Relaxed crystal structures

Y2GeAs (Cmcm), relaxed in r2SCAN:
{"group": "Cmcm", "cell": {"a": 4.207, "b": 22.54, "c": 4.03}, "sites": [["Y", "4c", 0, 0.0643, 0.25], ["Y", "4c", 0, 0.3146, 0.25], ["Ge", "4c", 0, 0.4575, 0.25], ["As", "4c", 0, 0.1877, 0.25]]}

YZr2Sn (Cmcm), relaxed in r2SCAN:
{"group": "Cmcm", "cell": {"a": 4.386, "b": 21.362, "c": 4.396}, "sites": [["Y", "4c", 0, 0.1902, 0.25], ["Zr", "4c", 0, 0.5526, 0.25], ["Zr", "4c", 0, 0.9457, 0.25], ["Sn", "4c", 0, 0.3396, 0.25]]}

YZr2Sn (Cmcm), relaxed in PBEsol:
{"group": "Cmcm", "cell": {"a": 4.317, "b": 21.177, "c": 4.316}, "sites": [["Y", "4c", 0, 0.1914, 0.25], ["Zr", "4c", 0, 0.5534, 0.25], ["Zr", "4c", 0, 0.9455, 0.25], ["Sn", "4c", 0, 0.34, 0.25]]}

YSn3 (Amm2), relaxed in r2SCAN:
{"group": "Amm2", "cell": {"a": 4.415, "b": 4.407, "c": 22.212}, "sites": [["Y", "2a", 0, 0, 0], ["Y", "2b", 0.5, 0, 0.2726], ["Sn", "2a", 0, 0, 0.1509], ["Sn", "2a", 0, 0, 0.3875], ["Sn", "2a", 0, 0, 0.7644], ["Sn", "2b", 0.5, 0, 0.526], ["Sn", "2b", 0.5, 0, 0.6581], ["Sn", "2b", 0.5, 0, 0.8881]]}

Y4IrGa3 (Pmm2), relaxed in r2SCAN:
{"group": "Pmm2", "cell": {"a": 4.161, "b": 4.173, "c": 10.687}, "sites": [["Y", "1a", 0, 0, 0], ["Y", "1b", 0, 0.5, 0.2959], ["Y", "1c", 0.5, 0, 0.5207], ["Y", "1d", 0.5, 0.5, 0.7906], ["Ir", "1a", 0, 0, 0.7233], ["Ga", "1b", 0, 0.5, 0.5803], ["Ga", "1c", 0.5, 0, 0.2273], ["Ga", "1d", 0.5, 0.5, 0.0802]]}

YGe3 (Cmcm), relaxed in r2SCAN:
{"group": "Cmcm", "cell": {"a": 4.017, "b": 21.13, "c": 3.896}, "sites": [["Y", "4c", 0, 0.0838, 0.25], ["Ge", "4c", 0, 0.4622, 0.25], ["Ge", "4c", 0, 0.6904, 0.25], ["Ge", "4c", 0, 0.8074, 0.25]]}

Y2RuAg (P4/mmm), relaxed in r2SCAN:
{"group": "P4/mmm", "cell": {"a": 3.438, "c": 7.36}, "sites": [["Y", "2g", 0, 0, 0.2248], ["Ru", "1c", 0.5, 0.5, 0], ["Ag", "1d", 0.5, 0.5, 0.5]]}

YPdAu2 (Pmmn), relaxed in r2SCAN:
{"group": "Pmmn", "origin": 2, "cell": {"a": 5.005, "b": 5.655, "c": 5.317}, "sites": [["Y", "2a", 0.25, 0.25, 0.1502], ["Pd", "2b", 0.25, 0.75, 0.1769], ["Au", "4e", 0.25, 0.5023, 0.662]]}

Y5Bi3 (Pnma), relaxed in r2SCAN:
{"group": "Pnma", "cell": {"a": 8.256, "b": 9.504, "c": 12.095}, "sites": [["Y", "4c", 0.026, 0.25, 0.01], ["Y", "4c", 0.186, 0.25, 0.2819], ["Y", "4c", 0.3539, 0.25, 0.788], ["Y", "8d", 0.1925, 0.0619, 0.5591], ["Bi", "4c", 0.4085, 0.25, 0.0433], ["Bi", "8d", 0.0652, 0.004, 0.8261]]}

YTh3 (C2/m), relaxed in r2SCAN:
{"group": "C2/m", "cell": {"a": 11.861, "b": 3.569, "c": 6.175, "beta": 99.93}, "sites": [["Y", "2a", 0, 0, 0], ["Th", "2d", 0, 0.5, 0.5], ["Th", "4i", 0.2499, 0, 0.7512]]}

YSc2Sn (Cmcm), relaxed in r2SCAN:
{"group": "Cmcm", "cell": {"a": 4.401, "b": 21.272, "c": 4.494}, "sites": [["Y", "4c", 0, 0.1898, 0.25], ["Sc", "4c", 0, 0.56, 0.25], ["Sc", "4c", 0, 0.9449, 0.25], ["Sn", "4c", 0, 0.3401, 0.25]]}
